Relaxed structures from a DFT study of BC adsorbed on Rh(211)

They can include metastable forms and reference structures, such as a clean host or a free molecule. Learned potentials proposed many of the starting structures, and made any amorphous part.

A slab (BCRh72), relaxed in rev-vdW-DF2 with the first 36 atoms held:
74
Lattice="10.4379 0 0 -2.0876 10.227 0 0 0 22.5" pbc="T T F"
Rh 9.394 0.852 6
Rh 7.307 2.557 6
Rh 5.219 4.261 6
Rh 3.131 5.966 6
Rh 1.044 7.67 6
Rh -1.044 9.375 6
Rh 3.479 0 6.778
Rh 1.392 1.704 6.778
Rh -0.696 3.409 6.778
Rh 7.654 5.114 6.778
Rh 5.567 6.818 6.778
Rh 3.479 8.523 6.778
Rh 5.915 0.852 7.556
Rh 3.827 2.557 7.556
Rh 1.74 4.261 7.556
Rh -0.348 5.966 7.556
Rh 8.002 7.67 7.556
Rh 5.915 9.375 7.556
Rh 0 0 8.334
Rh 8.35 1.704 8.334
Rh 6.263 3.409 8.334
Rh 4.175 5.114 8.334
Rh 2.088 6.818 8.334
Rh 0 8.523 8.334
Rh 2.436 0.852 9.112
Rh 0.348 2.557 9.112
Rh 8.698 4.261 9.112
Rh 6.611 5.966 9.112
Rh 4.523 7.67 9.112
Rh 2.436 9.375 9.112
Rh 6.959 0 9.89
Rh 4.871 1.704 9.89
Rh 2.783 3.409 9.89
Rh 0.696 5.114 9.89
Rh -1.392 6.818 9.89
Rh 6.959 8.523 9.89
Rh 9.383 0.838 10.647
Rh 5.207 4.248 10.647
Rh 1.047 7.674 10.63
Rh 7.296 2.544 10.659
Rh 3.118 5.95 10.652
Rh -1.056 9.358 10.652
Rh 1.371 1.679 11.389
Rh 9.722 3.392 11.399
Rh 7.642 5.09 11.399
Rh 5.547 6.792 11.389
Rh 3.46 8.498 11.4
Rh 1.372 10.203 11.4
Rh 5.901 0.835 12.178
Rh 3.832 2.547 12.187
Rh 1.737 4.253 12.176
Rh -0.338 5.978 12.158
Rh 7.995 7.666 12.176
Rh 5.904 9.378 12.187
Rh 4.178 5.086 13.025
Rh 2.08 6.81 13.028
Rh -0.006 8.514 13.028
Rh 8.323 10.224 13.025
Rh 8.357 1.691 13.109
Rh 6.248 3.413 13.109
Rh 2.364 0.809 13.679
Rh 0.388 2.539 13.704
Rh 6.585 6.001 13.704
Rh 4.495 7.592 13.679
Rh 2.399 9.33 13.697
Rh 8.753 4.328 13.799
Rh 2.757 3.343 14.418
Rh 0.703 5.088 14.413
Rh 9.02 6.82 14.413
Rh 6.9 8.484 14.418
Rh 4.769 1.607 14.468
Rh 4.795 10.108 14.468
C 7.679 3.013 14.585
B 6.758 1.885 14.863

A slab (BCRh72), relaxed in rev-vdW-DF2 with the first 36 atoms held:
74
Lattice="10.4379 0 0 -2.0876 10.227 0 0 0 22.5" pbc="T T F"
Rh 9.394 0.852 6
Rh 7.307 2.557 6
Rh 5.219 4.261 6
Rh 3.131 5.966 6
Rh 1.044 7.67 6
Rh -1.044 9.375 6
Rh 3.479 0 6.778
Rh 1.392 1.704 6.778
Rh -0.696 3.409 6.778
Rh 7.654 5.114 6.778
Rh 5.567 6.818 6.778
Rh 3.479 8.523 6.778
Rh 5.915 0.852 7.556
Rh 3.827 2.557 7.556
Rh 1.74 4.261 7.556
Rh -0.348 5.966 7.556
Rh 8.002 7.67 7.556
Rh 5.915 9.375 7.556
Rh 0 0 8.334
Rh 8.35 1.704 8.334
Rh 6.263 3.409 8.334
Rh 4.175 5.114 8.334
Rh 2.088 6.818 8.334
Rh 0 8.523 8.334
Rh 2.436 0.852 9.112
Rh 0.348 2.557 9.112
Rh 8.698 4.261 9.112
Rh 6.611 5.966 9.112
Rh 4.523 7.67 9.112
Rh 2.436 9.375 9.112
Rh 6.959 0 9.89
Rh 4.871 1.704 9.89
Rh 2.783 3.409 9.89
Rh 0.696 5.114 9.89
Rh -1.392 6.818 9.89
Rh 6.959 8.523 9.89
Rh 7.3 2.538 10.639
Rh 5.21 4.25 10.648
Rh 3.115 5.956 10.639
Rh -1.043 9.376 10.635
Rh 9.382 0.835 10.655
Rh 1.029 7.655 10.655
Rh 1.375 1.683 11.401
Rh 9.721 3.383 11.396
Rh 7.632 5.095 11.409
Rh 5.553 6.793 11.41
Rh 3.458 8.497 11.396
Rh 1.374 10.207 11.401
Rh 5.903 0.854 12.193
Rh 3.82 2.548 12.169
Rh 1.744 4.25 12.193
Rh -0.351 5.96 12.181
Rh 8.016 7.687 12.157
Rh 5.909 9.37 12.181
Rh 8.329 1.697 13.024
Rh 6.274 3.398 13.039
Rh 4.162 5.122 13.041
Rh 2.085 6.795 13.024
Rh -0.004 8.521 13.042
Rh 8.349 10.223 13.042
Rh 2.405 0.814 13.695
Rh 0.299 2.524 13.683
Rh 8.721 4.243 13.708
Rh 4.501 7.688 13.708
Rh 2.413 9.321 13.682
Rh 6.635 5.996 13.794
Rh 0.665 5.052 14.422
Rh 9.034 6.784 14.414
Rh 6.928 8.505 14.414
Rh 4.817 10.184 14.422
Rh 4.846 1.65 14.492
Rh 2.734 3.372 14.492
B 5.521 4.628 14.671
C 4.596 3.5 15.014
